Relaxed structures from a DFT study of these cases:
- HfCl4 adsorbed on a full inhibitor layer of ethanol (bound by EtOH + OH* → C2H5O* + H2O; 4.5 per nm²) on hydroxylated monoclinic ZrO2(-111), with 4.5 bridging OH per nm²
- the reaction [C2H5O]* + HfCl4 → Cl* + [C2H5O]HfCl3* at a full inhibitor layer of ethanol (bound by EtOH + OH* → C2H5O* + H2O; 4.5 per nm²) on hydroxylated monoclinic ZrO2(-111), with 4.5 bridging OH per nm²
- HfCl4 adsorbed on a full inhibitor layer of ethanol (bound by EtOH + OH* → C2H5O* + H2O; 4.5 per nm²), less one molecule per cell, on hydroxylated monoclinic ZrO2(-111), with 4.5 bridging OH per nm²
- the reaction O-H* + HfCl4 → O-HfCl3* + HCl at a full inhibitor layer of ethanol (bound by EtOH + OH* → C2H5O* + H2O; 4.5 per nm²), less one molecule per cell, on hydroxylated monoclinic ZrO2(-111), with 4.5 bridging OH per nm²
- the reaction [C2H5O]* + HfCl4 → Cl* + [C2H5O]HfCl3 at a full inhibitor layer of ethanol (bound by EtOH + OH* → C2H5O* + H2O; 4.5 per nm²), less one molecule per cell, on hydroxylated monoclinic ZrO2(-111), with 4.5 bridging OH per nm²

They can include metastable forms and reference structures, such as a clean host or a free molecule. Learned potentials proposed many of the starting structures, and made any amorphous part.

A slab (C10H32O78Zr36), relaxed in r2SCAN+rVV10 with the first 45 atoms held:
156
Lattice="11.9703 0 0 -4.9808 11.1149 0 0 0 27.5" pbc="T T F"
H 0.136 2.003 6.001
H 6.455 5.707 6.001
H 0.808 9.414 6
H 7.439 2.711 6.131
H 1.79 6.416 6.131
H -3.862 10.115 6.135
O -0.314 2.757 6.399
O 6.005 6.461 6.4
O 0.357 10.167 6.4
O 7.946 3.331 6.665
O 2.297 7.037 6.664
O -3.355 10.739 6.665
O 10.665 0.424 7.316
O 5.014 4.129 7.315
O -0.636 7.834 7.316
O 4.149 0.677 7.63
O 8.146 0.699 7.563
Zr 9.684 2.355 7.648
O -1.501 4.382 7.631
O 2.496 4.404 7.561
Zr 4.033 6.059 7.648
O -3.155 8.109 7.562
O 4.819 8.087 7.63
Zr -1.617 9.764 7.647
Zr 3.741 2.632 8.046
Zr -1.91 6.337 8.046
Zr 4.411 10.042 8.046
Zr 6.226 0.108 8.101
Zr 0.575 3.813 8.1
Zr 6.894 7.518 8.101
O 1.751 2.014 8.175
O 8.07 5.719 8.178
O 2.42 9.424 8.178
Zr 0.501 0.4 8.405
Zr 6.821 4.106 8.405
Zr 1.17 7.811 8.405
O 5.89 2.14 8.743
O 0.24 5.845 8.743
O 6.559 9.55 8.743
O -0.659 2.231 9.026
O 5.661 5.936 9.027
O 0.01 9.641 9.027
O 8.57 3.07 9.241
O 2.919 6.775 9.241
O -2.731 10.48 9.241
O 3.799 3.036 9.98
O -1.859 6.723 9.981
O 4.469 10.424 9.998
O 6.684 0.176 10.318
O 1.024 3.886 10.294
O 7.352 7.608 10.315
O 0.246 0.313 10.543
O 6.563 4.02 10.537
O 0.916 7.737 10.545
Zr -0.089 5.732 10.841
Zr 5.555 2.031 10.852
Zr 6.22 9.442 10.858
O 4.249 0.466 11.018
O -1.405 4.163 11.041
O 4.913 7.878 11.033
Zr -0.267 2.33 11.134
Zr 6.052 6.033 11.133
Zr 0.396 9.745 11.178
Zr 8.616 3.533 11.268
Zr 2.959 7.254 11.283
Zr -2.675 10.971 11.254
O 9.753 1.72 11.435
O 4.115 5.446 11.449
O -1.564 9.145 11.414
Zr 8.42 0.156 11.602
Zr 2.772 3.884 11.577
Zr -2.874 7.573 11.582
O 1.796 1.888 11.871
O 8.114 5.558 11.879
O 2.464 9.276 11.917
O 1.654 5.695 12.042
O 7.296 1.979 12.074
O -3.996 9.412 12.121
O 4.524 2.911 12.434
O -1.123 6.614 12.418
O 5.226 10.314 12.475
O 6.158 6.605 13.145
O -0.176 2.825 13.153
O 0.45 10.224 13.199
O -2.31 11.096 13.396
O 8.97 3.62 13.458
O 3.313 7.347 13.485
O 8.124 0.057 13.725
O 2.486 3.799 13.701
O -3.204 7.443 13.691
Zr 1.563 1.789 14.029
Zr 7.882 5.463 14.026
Zr 2.183 9.184 14.066
O 6.549 3.923 14.181
O 0.275 0.207 14.316
O 0.916 7.589 14.275
Zr -3.51 9.511 14.318
Zr 7.702 2.07 14.385
Zr 4.573 3.327 14.377
Zr 2.086 5.787 14.441
Zr -1.074 6.96 14.363
Zr 5.253 10.72 14.419
O 0.098 5.162 14.596
O 5.729 1.51 14.698
Zr -1.247 3.566 14.66
Zr 5.116 7.295 14.664
O -1.477 8.931 14.755
O 6.516 8.95 14.817
Zr -0.671 10.991 14.776
O 9.818 1.594 14.945
O 4.209 5.353 14.925
O 3.302 1.804 15.15
O -2.345 5.41 15.155
O 4.009 9.136 15.152
O 0.426 2.623 15.708
O 6.798 6.348 15.72
O 1.056 10.054 15.728
O -2.585 10.556 16.042
O 7.783 2.652 16.314
O 2.12 6.176 16.394
H 1.975 0.2 16.459
H 8.158 7.712 16.495
H 7.391 0.061 16.825
H 6.416 4.13 16.765
C 7.495 6.897 16.829
H -0.111 0.988 16.851
C 0.22 2.032 16.976
C 1.543 10.519 16.982
C 6.779 3.162 17.148
H 5.917 2.47 17.155
H 2.983 3.75 17.179
H 10.154 2.717 17.272
H 3.974 6.042 17.27
H 8.143 6.123 17.254
H 5.885 8.198 17.45
H 2.703 8.773 17.427
H 5.749 0.025 17.457
H 1.172 2.022 17.522
C 2.909 5.886 17.509
C -0.831 2.809 17.749
H -0.549 3.864 17.817
C 6.538 7.427 17.874
C 1.904 9.359 17.883
C 2.728 4.453 17.978
H 1.044 8.703 18.027
H 1.689 4.275 18.259
H 2.653 6.577 18.324
H 5.919 6.622 18.275
C 7.29 3.338 18.567
H 8.134 4.031 18.584
H 7.088 7.883 18.699
H -0.943 2.423 18.764
H 3.363 4.242 18.843
H 2.244 9.721 18.856
H 7.629 2.382 18.973
H 6.505 3.732 19.216

A slab (C10Cl3H31HfO78Zr36), relaxed in r2SCAN+rVV10 with the first 45 atoms held:
159
Lattice="11.9703 0 0 -4.9808 11.1149 0 0 0 27.5" pbc="T T F"
H 0.136 2.003 6.001
H 6.455 5.707 6.001
H 0.808 9.414 6
H 7.439 2.711 6.131
H 1.79 6.416 6.131
H -3.862 10.115 6.135
O -0.314 2.757 6.399
O 6.005 6.461 6.4
O 0.357 10.167 6.4
O 7.946 3.331 6.665
O 2.297 7.037 6.664
O -3.355 10.739 6.665
O 10.665 0.424 7.316
O 5.014 4.129 7.315
O -0.636 7.834 7.316
O 4.149 0.677 7.63
O 8.146 0.699 7.563
Zr 9.684 2.355 7.648
O -1.501 4.382 7.631
O 2.496 4.404 7.561
Zr 4.033 6.059 7.648
O -3.155 8.109 7.562
O 4.819 8.087 7.63
Zr -1.617 9.764 7.647
Zr 3.741 2.632 8.046
Zr -1.91 6.337 8.046
Zr 4.411 10.042 8.046
Zr 6.226 0.108 8.101
Zr 0.575 3.813 8.1
Zr 6.894 7.518 8.101
O 1.751 2.014 8.175
O 8.07 5.719 8.178
O 2.42 9.424 8.178
Zr 0.501 0.4 8.405
Zr 6.821 4.106 8.405
Zr 1.17 7.811 8.405
O 5.89 2.14 8.743
O 0.24 5.845 8.743
O 6.559 9.55 8.743
O -0.659 2.231 9.026
O 5.661 5.936 9.027
O 0.01 9.641 9.027
O 8.57 3.07 9.241
O 2.919 6.775 9.241
O -2.731 10.48 9.241
O 3.79 3.015 9.984
O -1.857 6.728 9.991
O 4.461 10.419 9.983
O 6.668 0.173 10.304
O 1.026 3.872 10.308
O 7.352 7.592 10.31
O 0.253 0.314 10.539
O 6.571 4.029 10.539
O 0.914 7.734 10.54
Zr 5.548 2.034 10.849
Zr -0.102 5.739 10.868
Zr 6.225 9.436 10.851
O 4.252 0.462 11.087
Zr -0.263 2.32 11.133
O -1.401 4.168 11.052
Zr 6.062 6.036 11.134
O 4.915 7.883 11.069
Zr 0.405 9.736 11.157
Zr 8.618 3.543 11.264
Zr 2.958 7.242 11.271
Zr -2.679 10.941 11.279
O 9.745 1.737 11.401
O 4.104 5.444 11.42
O -1.549 9.143 11.423
Zr 8.423 0.17 11.572
Zr 2.77 3.882 11.583
Zr -2.852 7.567 11.606
O 1.813 1.842 11.909
O 8.139 5.575 11.9
O 2.459 9.274 11.901
O 1.65 5.696 12.048
O 7.291 1.978 12.053
O -3.999 9.393 12.08
O 4.542 2.952 12.426
O 5.23 10.399 12.418
O -1.094 6.643 12.465
O -0.187 2.781 13.148
O 6.156 6.53 13.139
O 0.43 10.16 13.215
O 8.96 3.597 13.436
O 3.271 7.324 13.482
O -2.347 10.991 13.54
O 8.116 0.046 13.691
O 2.463 3.785 13.695
O -3.101 7.502 13.753
Zr 7.861 5.451 14.041
Zr 2.19 9.159 14.05
Zr 1.543 1.76 14.05
O 6.571 3.903 14.233
O 0.25 0.189 14.422
Zr 7.741 2.063 14.362
Zr 4.564 3.347 14.37
Zr 2.062 5.757 14.447
O 0.893 7.595 14.371
O 6.365 8.903 14.438
Zr -3.649 9.463 14.386
Zr 5.209 10.705 14.374
O 0.059 5.161 14.526
Zr -1.062 6.927 14.48
O 5.745 1.518 14.601
Zr 5.073 7.281 14.631
Zr -1.256 3.541 14.653
Zr -0.516 11.079 14.746
O 9.811 1.595 14.917
O 4.212 5.33 14.878
O 3.316 1.784 15.089
O -2.368 5.348 15.118
O 3.981 9.128 15.137
O -1.513 9.078 15.244
O 0.441 2.657 15.693
O 6.779 6.386 15.657
O 1.213 10.12 15.714
O 7.721 2.476 16.319
O 2.084 5.923 16.389
O -3.798 9.369 16.44
H 2.937 10.776 16.645
H 6.245 3.835 16.752
H 0.07 1.029 16.917
C 1.931 10.437 16.913
C 0.268 2.106 16.999
H 5.864 2.156 17.142
C 6.678 2.898 17.147
C 6.89 6.509 17.07
H 10.132 2.593 17.221
H 3.065 3.53 17.17
H 5.962 8.452 17.154
Hf -2.133 9.087 17.248
Cl -0.979 6.916 17.263
H 7.888 6.876 17.329
H 2.432 8.381 17.305
H 6.419 0.158 17.411
H 4.816 7.073 17.353
Cl 3.826 0.161 17.492
H 6.782 5.526 17.535
H 1.205 2.227 17.553
H 4.252 4.78 17.59
C 5.824 7.455 17.582
C -0.876 2.81 17.704
H -0.711 3.892 17.728
C 2.189 5.438 17.694
C 3.268 4.376 17.836
C 2.012 9.24 17.832
H 1.22 5.023 18.001
H 1.025 8.953 18.202
H 2.397 6.276 18.373
C 7.16 3.11 18.569
H 7.973 3.839 18.595
H -0.969 2.471 18.738
H 5.874 7.558 18.667
H 2.644 9.472 18.693
H 3.296 3.995 18.861
H 7.535 2.17 18.979
H 6.349 3.467 19.207
Cl -2.785 8.812 19.534

A slab (C8ClH27O77Zr36), relaxed in r2SCAN+rVV10 with the first 45 atoms held:
149
Lattice="11.9703 0 0 -4.9808 11.1149 0 0 0 27.5" pbc="T T F"
H 0.136 2.003 6.001
H 6.455 5.707 6.001
H 0.808 9.414 6
H 7.439 2.711 6.131
H 1.79 6.416 6.131
H -3.862 10.115 6.135
O -0.314 2.757 6.399
O 6.005 6.461 6.4
O 0.357 10.167 6.4
O 7.946 3.331 6.665
O 2.297 7.037 6.664
O -3.355 10.739 6.665
O 10.665 0.424 7.316
O 5.014 4.129 7.315
O -0.636 7.834 7.316
O 4.149 0.677 7.63
O 8.146 0.699 7.563
Zr 9.684 2.355 7.648
O -1.501 4.382 7.631
O 2.496 4.404 7.561
Zr 4.033 6.059 7.648
O -3.155 8.109 7.562
O 4.819 8.087 7.63
Zr -1.617 9.764 7.647
Zr 3.741 2.632 8.046
Zr -1.91 6.337 8.046
Zr 4.411 10.042 8.046
Zr 6.226 0.108 8.101
Zr 0.575 3.813 8.1
Zr 6.894 7.518 8.101
O 1.751 2.014 8.175
O 8.07 5.719 8.178
O 2.42 9.424 8.178
Zr 0.501 0.4 8.405
Zr 6.821 4.106 8.405
Zr 1.17 7.811 8.405
O 5.89 2.14 8.743
O 0.24 5.845 8.743
O 6.559 9.55 8.743
O -0.659 2.231 9.026
O 5.661 5.936 9.027
O 0.01 9.641 9.027
O 8.57 3.07 9.241
O 2.919 6.775 9.241
O -2.731 10.48 9.241
O 3.802 3.033 9.983
O -1.854 6.732 9.976
O 4.471 10.428 9.991
O 6.684 0.191 10.319
O 1.027 3.891 10.302
O 7.352 7.605 10.313
O 0.243 0.32 10.542
O 6.563 4.017 10.542
O 0.914 7.734 10.545
Zr -0.086 5.737 10.838
Zr 5.55 2.033 10.851
Zr 6.226 9.442 10.851
O 4.244 0.465 10.998
O -1.409 4.163 11.013
O 4.916 7.876 11.014
Zr -0.279 2.337 11.147
Zr 6.048 6.035 11.148
Zr 0.393 9.747 11.183
Zr 8.621 3.552 11.267
Zr 2.964 7.268 11.279
Zr -2.679 10.974 11.254
O 9.746 1.727 11.437
O -1.555 9.143 11.437
O 4.115 5.44 11.452
Zr 8.42 0.149 11.587
Zr 2.773 3.879 11.578
Zr -2.881 7.569 11.576
O 1.781 1.892 11.878
O 8.106 5.569 11.884
O 2.458 9.288 11.905
O 7.3 1.985 12.104
O 1.661 5.697 12.058
O -3.996 9.417 12.106
O 4.512 2.88 12.441
O -1.153 6.565 12.404
O 5.214 10.304 12.456
O -0.197 2.864 13.177
O 6.15 6.608 13.165
O 0.467 10.307 13.194
O 8.984 3.637 13.448
O 3.365 7.369 13.44
O -2.303 11.102 13.389
O 8.108 0.061 13.7
O 2.478 3.808 13.699
O -3.197 7.469 13.683
Zr 1.554 1.803 14.022
Zr 7.88 5.472 14.045
O 0.897 7.61 14.014
O 6.547 3.917 14.096
Zr 2.193 9.181 14.073
O 0.268 0.222 14.259
Zr 7.712 2.07 14.301
Zr -1.055 6.996 14.33
Zr -3.513 9.519 14.31
Zr 4.583 3.343 14.378
Zr 2.103 5.835 14.362
Zr 5.259 10.725 14.394
Zr -1.265 3.583 14.72
O 0.16 5.218 14.741
Zr 5.111 7.313 14.696
O 5.794 1.552 14.807
O -1.46 8.957 14.767
O 6.523 8.958 14.816
Zr -0.668 11.002 14.758
O 9.798 1.58 14.866
O 4.177 5.331 14.933
O 3.318 1.81 15.122
O -2.294 5.46 15.083
O 4.022 9.164 15.133
O 0.432 2.628 15.737
O 6.803 6.359 15.724
O 1.06 10.027 15.699
O -2.644 10.568 16.025
O 2.313 6.834 16.141
H 1.857 0.188 16.423
H 1.9 3.862 16.515
H 8.25 7.652 16.46
Cl 8.211 3.219 16.581
C 1.01 3.307 16.845
C 7.561 6.868 16.819
H 4.239 6.738 16.905
C 1.377 10.172 17.08
H 0.305 4.062 17.22
H 8.178 6.056 17.212
C 3.189 6.946 17.212
H 2.444 9.964 17.217
H 6.198 0.106 17.37
H 6.065 8.263 17.526
H 2.215 1.71 17.648
H 3.181 7.976 17.592
H 0.699 8.206 17.607
H -0.535 9.464 17.791
C 6.684 7.444 17.907
C 0.527 9.238 17.919
C 1.384 2.348 17.955
H 3.072 4.946 18.014
H 0.528 1.726 18.223
C 2.887 5.971 18.336
H 6.037 6.674 18.33
H 1.841 6.06 18.637
H 7.307 7.847 18.708
H 1.699 2.899 18.843
H 0.778 9.336 18.978
H 3.518 6.178 19.203
